Relaxed structures from a DFT study of the aqueous cleavage of the Ge-Ge bond of Ge(OH)3-GeH3 (a cluster model of germanium) by HF; 3 further explicit waters

They can include metastable forms and fragments. Learned potentials proposed many of the starting structures.

The reactants' complex (1 F, 2 Ge, 13 H and 6 O atoms, singlet), relaxed in B3LYP-D4 in a continuum of water:
22
pbc="F F F"
O 1.251 1.258 1.009
Ge -0.442 0.711 1.163
O -1.301 1.086 -0.395
O -0.315 -1.095 1.049
Ge -1.523 1.551 3.18
F 2.364 1.094 -1.448
O -1.058 -0.264 -2.743
O 1.43 -2.598 -0.395
O 1.527 -0.879 -2.444
H 1.624 1.177 0.099
H 1.989 0.191 -1.919
H -1.137 -1.553 1.289
H -0.582 1.277 4.36
H -1.759 3.055 2.987
H -2.848 0.792 3.332
H -1.547 2.021 -0.479
H -1.656 -1.026 -2.711
H 0.556 -0.706 -2.613
H -1.201 0.215 -1.888
H 0.825 -2.074 0.187
H 1.542 -1.567 -1.719
H 2.262 -2.667 0.098

The products' complex (1 F, 2 Ge, 13 H and 6 O atoms, singlet), relaxed in B3LYP-D4 in a continuum of water:
22
pbc="F F F"
O -1.507 -1.421 -0.157
Ge -2.125 0.213 -0.068
O -2.169 0.896 -1.714
O -1.427 1.305 1.115
Ge 1.273 -1.517 2.556
F -3.781 0.019 0.49
O 1.079 1.86 0.333
O 0.893 -1.5 -1.333
O 0.592 1.069 -2.28
H -0.598 -1.471 -0.577
H -2.536 1.797 -1.73
H 1.648 1.17 0.71
H 2.159 -1.862 3.767
H 2.13 -0.795 1.499
H 0.125 -0.599 3.001
H -0.388 1.103 -2.308
H -0.482 1.535 0.874
H 0.704 -2.81 1.949
H 0.912 -0.604 -1.745
H 1.575 -1.472 -0.644
H 0.908 1.45 -3.113
H 1.014 1.636 -0.625

An intermediate (1 F, 2 Ge, 13 H and 6 O atoms, singlet), relaxed in B3LYP-D4 in a continuum of water:
22
pbc="F F F"
O 1.184 1.003 0.225
Ge -0.454 0.529 0.937
O -1.08 0.372 -0.856
O -0.618 -1.283 1.199
Ge -2.063 2.143 1.801
F 0.468 0.581 2.671
O 1.082 -2.763 -0.302
O 2.078 -0.702 -1.447
O 0.18 -0.236 -3.082
H 1.799 1.159 0.961
H -0.379 0.044 -2.294
H -0.381 -1.478 2.121
H -1.335 3.478 2.045
H -3.209 2.361 0.796
H -2.634 1.628 3.134
H -2.036 0.219 -0.873
H 1.681 -3.229 0.301
H 0.437 -2.277 0.282
H 1.799 0.015 -0.755
H 1.77 -1.586 -1.017
H 0.293 0.559 -3.625
H 1.418 -0.538 -2.221

An intermediate (1 F, 2 Ge, 13 H and 6 O atoms, singlet), relaxed in B3LYP-D4 in a continuum of water:
22
pbc="F F F"
O 1.842 -0.297 -2.086
Ge 1.926 1.171 -1.142
O 0.59 2.324 -1.274
O 2.08 0.982 0.618
Ge -0.923 -1.898 -1.31
F 3.389 1.964 -1.711
O -0.6 -1.742 2.443
O -0.183 0.741 1.99
O -1.687 1.448 0.082
H 0.999 -0.827 -1.868
H 0.411 2.595 -2.191
H 0.714 0.807 1.547
H -2.219 -1.016 -0.965
H -1.019 -2.774 0.034
H -1.726 -2.953 -2.195
H 2.746 0.32 0.875
H -1.393 -1.891 2.984
H -0.8 -2.156 1.575
H -0.982 1.816 -0.499
H -0.356 -0.255 2.191
H -1.949 0.609 -0.351
H -0.861 1.031 1.252

An intermediate (1 F, 2 Ge, 13 H and 6 O atoms, singlet), relaxed in B3LYP-D4 in a continuum of water:
22
pbc="F F F"
O 1.473 0.438 0.357
Ge -0.081 0.259 1.272
O -1.063 1.349 -0.516
O -1.081 -1.101 0.602
Ge -1.045 2.032 2.639
F 0.731 -0.79 2.548
O -0.037 -2.199 -1.732
O 2.577 -1.781 -0.858
O -0.472 0.225 -2.867
H 1.385 1.07 -0.374
H -0.87 0.952 -1.415
H -1.073 -1.843 1.229
H -0.38 1.979 4.021
H -0.768 3.367 1.934
H -2.552 1.761 2.733
H -0.802 2.281 -0.58
H -0.466 -1.879 -0.904
H 0.921 -2.18 -1.505
H -0.308 -0.709 -2.567
H 2.245 -1 -0.352
H -1.221 0.171 -3.48
H 2.887 -2.404 -0.184
